Relaxed structures: Pm-3m ScPd3(100) on I-4 ZnIn2Se4(100)

4 cells of ScPd3(100) on 1 of ZnIn2Se4(100), with [011] along [010]; the film is strained by +2.9% and +1.7% in the plane and −2.4% along its normal. The learned potential PET-MAD placed the film on the substrate, for up to three pairs of terminations. DFT then relaxed up to 6 Å on each side of the interface, with the rest of the substrate held and the rest of the film rigid, and the same atoms of each slab alone.

The interface (16 In, 36 Pd, 12 Sc, 32 Se and 8 Zn atoms), relaxed in r2SCAN+rVV10:
104
Lattice="5.7044 0 0 0 11.5475 0 0 0 48" pbc="T T F"
Se 1.536 7.035 7.14
Se 4.326 10.201 7.092
In 0.022 8.534 8.456
Zn 2.514 6.176 9.05
In 3.219 11.057 9.14
Se 1.354 4.264 10.015
Se 4.468 1.53 10.137
Se 4.177 7.357 10.288
Se 1.326 9.952 10.386
Zn 0.011 0.024 11.673
In 2.836 2.9 11.656
In 5.69 5.774 11.66
Se 4.202 10.03 12.887
Se 1.624 7.292 13.008
Se 1.229 1.518 13.16
Se 4.354 4.256 13.282
In 2.852 0 14.51
Zn 2.852 5.774 14.51
In 0 8.661 14.51
Se 1.35 4.256 15.739
Se 4.476 1.518 15.86
Se 4.081 7.292 16.012
Se 1.502 10.03 16.134
Zn 0 0 17.362
In 2.852 2.887 17.362
In 0 5.774 17.362
Se 4.202 10.03 18.591
Se 1.624 7.292 18.713
Se 1.229 1.518 18.865
Se 4.354 4.256 18.986
In 2.852 0 20.215
Zn 2.852 5.774 20.215
In 0 8.661 20.215
Se 1.35 4.256 21.443
Se 4.476 1.518 21.565
Se 4.081 7.292 21.717
Se 1.502 10.03 21.838
Zn 0 0 23.067
In 2.852 2.887 23.067
In 0 5.774 23.067
Se 4.202 10.03 24.296
Se 1.624 7.292 24.417
Se 1.228 1.509 24.59
Se 4.367 4.245 24.69
Zn 2.946 5.838 25.912
In 5.658 8.623 25.901
In 2.719 11.399 25.937
Se 1.264 4.525 27.089
Se 4.519 1.169 27.261
Se 4.2 7.26 27.514
Se 1.367 9.929 27.66
In 2.915 2.942 28.207
In 0.796 6.508 28.905
Zn 5.185 11.047 29.033
Se 1.417 1.429 29.781
Se 4.382 4.439 29.793
Pd 2.937 8.734 31.347
Pd 2.907 2.942 31.41
Pd 0.114 5.89 31.407
Pd 0.009 11.527 31.409
Sc 2.955 0.014 31.485
Sc 2.893 5.879 31.524
Sc 0.076 8.742 31.461
Sc 0.061 2.932 31.571
Pd 1.508 1.474 33.332
Pd 4.341 1.487 33.334
Pd 1.486 4.397 33.333
Pd 4.321 4.405 33.337
Pd 1.486 7.308 33.299
Pd 4.342 7.292 33.293
Pd 1.507 10.147 33.299
Pd 4.355 10.132 33.307
Pd 0.071 0.046 35.24
Pd 2.916 2.945 35.25
Pd 0.063 5.846 35.24
Pd 2.922 8.715 35.25
Sc 2.919 0.044 35.309
Sc 0.066 2.942 35.308
Sc 2.92 5.845 35.307
Sc 0.066 8.72 35.309
Pd 1.493 1.502 37.161
Pd 4.345 1.501 37.161
Pd 1.493 4.388 37.161
Pd 4.345 4.389 37.161
Pd 1.493 7.276 37.161
Pd 4.345 7.274 37.161
Pd 1.493 10.161 37.161
Pd 4.345 10.163 37.161
Pd 0.068 0.058 39.067
Sc 2.923 0.058 39.148
Sc 0.071 2.945 39.148
Pd 2.921 2.945 39.067
Pd 0.068 5.832 39.067
Sc 2.923 5.832 39.148
Sc 0.071 8.719 39.148
Pd 2.921 8.719 39.067
Pd 1.496 1.502 40.934
Pd 4.348 1.501 40.934
Pd 1.495 4.388 40.934
Pd 4.348 4.389 40.934
Pd 1.496 7.276 40.934
Pd 4.348 7.275 40.934
Pd 1.495 10.162 40.934
Pd 4.348 10.162 40.934

The strained slab of Pm-3m ScPd3(100) alone (36 Pd and 12 Sc atoms), relaxed in r2SCAN+rVV10:
48
Lattice="5.7044 0 0 0 11.5475 0 0 0 23.04" pbc="T T F"
Pd 0.062 0.057 6.778
Pd 2.914 2.944 6.778
Pd 0.062 5.83 6.778
Pd 2.914 8.717 6.778
Sc 2.914 0.057 6.864
Sc 0.062 2.943 6.864
Sc 2.914 5.83 6.864
Sc 0.062 8.717 6.864
Pd 1.488 1.5 8.637
Pd 4.34 1.5 8.637
Pd 1.488 4.387 8.637
Pd 4.34 4.387 8.637
Pd 1.488 7.274 8.637
Pd 4.34 7.274 8.637
Pd 1.488 10.161 8.637
Pd 4.34 10.161 8.637
Pd 0.062 0.057 10.588
Sc 2.914 0.057 10.625
Sc 0.062 2.944 10.625
Pd 2.914 2.943 10.588
Pd 0.062 5.83 10.588
Sc 2.914 5.83 10.625
Sc 0.062 8.717 10.625
Pd 2.914 8.717 10.588
Pd 1.487 1.501 12.493
Pd 4.339 1.499 12.493
Pd 1.487 4.386 12.493
Pd 4.339 4.388 12.493
Pd 1.487 7.275 12.493
Pd 4.339 7.273 12.493
Pd 1.487 10.16 12.493
Pd 4.339 10.162 12.493
Pd 0.063 0.057 14.399
Pd 2.915 2.944 14.399
Pd 0.063 5.831 14.399
Pd 2.915 8.718 14.399
Sc 2.917 0.057 14.479
Sc 0.065 2.944 14.479
Sc 2.917 5.831 14.479
Sc 0.065 8.718 14.479
Pd 1.49 1.5 16.266
Pd 4.342 1.5 16.266
Pd 1.489 4.387 16.266
Pd 4.343 4.387 16.266
Pd 1.49 7.274 16.266
Pd 4.342 7.274 16.266
Pd 1.489 10.161 16.266
Pd 4.343 10.161 16.266

The interface (16 In, 36 Pd, 12 Sc, 32 Se and 8 Zn atoms), relaxed in r2SCAN+rVV10:
104
Lattice="5.7044 0 0 0 11.5475 0 0 0 48" pbc="T T F"
Se 4.326 10.201 7.242
Se 1.536 7.035 7.291
In 0.022 8.534 8.607
Zn 2.514 6.176 9.201
In 3.219 11.057 9.291
Se 1.354 4.264 10.166
Se 4.468 1.53 10.288
Se 4.177 7.357 10.439
Se 1.326 9.952 10.537
Zn 0.011 0.024 11.824
In 2.836 2.9 11.807
In 5.69 5.774 11.81
Se 4.202 10.03 13.037
Se 1.624 7.292 13.159
Se 1.229 1.518 13.311
Se 4.354 4.256 13.432
In 2.852 0 14.661
Zn 2.852 5.774 14.661
In 0 8.661 14.661
Se 1.35 4.256 15.89
Se 4.476 1.518 16.011
Se 4.081 7.292 16.163
Se 1.502 10.03 16.285
Zn 0 0 17.513
In 2.852 2.887 17.513
In 0 5.774 17.513
Se 4.202 10.03 18.742
Se 1.624 7.292 18.863
Se 1.229 1.518 19.015
Se 4.354 4.256 19.137
In 2.852 0 20.366
Zn 2.852 5.774 20.366
In 0 8.661 20.366
Se 1.35 4.256 21.594
Se 4.476 1.518 21.716
Se 4.081 7.292 21.868
Se 1.502 10.03 21.989
Zn 0 0 23.218
In 2.852 2.887 23.218
In 0 5.774 23.218
Se 4.202 10.03 24.446
Se 1.624 7.292 24.568
Se 1.259 1.494 24.772
Se 4.398 4.216 24.84
Zn 2.959 5.84 25.984
In 5.659 8.63 26.047
In 2.798 11.429 26.145
Se 4.645 1.008 27.569
Se 1.491 4.772 27.558
Se 4.341 7.079 27.587
Se 1.361 9.89 27.834
In 3.264 3.092 28.25
In 2.085 7.282 29.231
Zn 4.943 10.574 29.456
Se 1.778 1.473 29.822
Se 4.868 4.519 29.866
Pd 0.552 8.853 31.073
Pd 3.443 8.876 31.068
Pd 3.376 0.15 31.21
Pd 3.343 3.037 31.23
Pd 0.597 6.019 31.213
Pd 3.409 5.969 31.232
Pd 0.516 3.033 31.285
Pd 0.483 0.124 31.352
Sc 1.966 4.52 33.146
Pd 4.821 4.493 33.142
Pd 1.996 7.414 33.072
Sc 4.844 7.462 33.05
Sc 1.983 10.199 33.074
Pd 4.789 10.249 33.11
Pd 1.957 1.633 33.179
Sc 4.771 1.609 33.169
Pd 0.527 0.15 35.018
Pd 3.372 0.148 35.035
Pd 0.526 3.062 35.045
Pd 0.539 5.967 35.005
Pd 3.398 5.97 35.011
Pd 0.542 8.829 35.029
Pd 3.391 8.82 35.038
Pd 3.381 3.072 35.053
Sc 4.811 1.614 36.934
Sc 1.959 4.5 36.934
Sc 4.811 7.387 36.934
Sc 1.959 10.274 36.934
Pd 1.959 1.616 36.96
Pd 4.811 4.503 36.96
Pd 1.959 7.39 36.96
Pd 4.811 10.277 36.96
Pd 0.533 0.171 38.91
Pd 3.385 0.171 38.911
Pd 0.533 3.058 38.911
Pd 3.385 3.058 38.91
Pd 0.533 5.945 38.91
Pd 3.385 5.945 38.911
Pd 0.533 8.832 38.911
Pd 3.385 8.832 38.91
Pd 1.958 1.613 40.775
Sc 4.814 1.614 40.753
Sc 1.962 4.501 40.753
Pd 4.81 4.5 40.775
Pd 1.958 7.387 40.775
Sc 4.814 7.388 40.753
Sc 1.962 10.275 40.753
Pd 4.81 10.274 40.775

The strained slab of Pm-3m ScPd3(100) alone (36 Pd and 12 Sc atoms), relaxed in r2SCAN+rVV10:
48
Lattice="5.7044 0 0 0 11.5475 0 0 0 23.04" pbc="T T F"
Pd 0.535 0.168 6.772
Pd 3.388 0.168 6.772
Pd 0.535 3.055 6.772
Pd 3.388 3.055 6.772
Pd 0.535 5.942 6.772
Pd 3.388 5.942 6.772
Pd 0.535 8.829 6.772
Pd 3.388 8.829 6.772
Pd 1.962 1.612 8.639
Sc 4.814 1.611 8.596
Sc 1.962 4.498 8.596
Pd 4.814 4.498 8.639
Pd 1.962 7.385 8.639
Sc 4.814 7.385 8.596
Sc 1.962 10.272 8.596
Pd 4.814 10.272 8.639
Pd 0.536 0.168 10.544
Pd 3.387 0.168 10.544
Pd 0.535 3.055 10.544
Pd 3.388 3.055 10.544
Pd 0.536 5.942 10.544
Pd 3.387 5.942 10.544
Pd 0.535 8.829 10.544
Pd 3.388 8.829 10.544
Sc 4.814 1.61 12.425
Sc 1.961 4.497 12.425
Sc 4.814 7.384 12.425
Sc 1.961 10.271 12.425
Pd 1.962 1.612 12.451
Pd 4.814 4.499 12.451
Pd 1.962 7.386 12.451
Pd 4.814 10.273 12.451
Pd 0.535 0.167 14.401
Pd 3.388 0.167 14.402
Pd 0.535 3.054 14.402
Pd 3.388 3.054 14.401
Pd 0.535 5.941 14.401
Pd 3.388 5.941 14.402
Pd 0.535 8.828 14.402
Pd 3.388 8.828 14.401
Sc 4.817 1.61 16.244
Sc 1.965 4.497 16.244
Sc 4.817 7.384 16.244
Sc 1.965 10.271 16.244
Pd 1.96 1.609 16.266
Pd 4.813 4.496 16.266
Pd 1.96 7.383 16.266
Pd 4.813 10.27 16.266
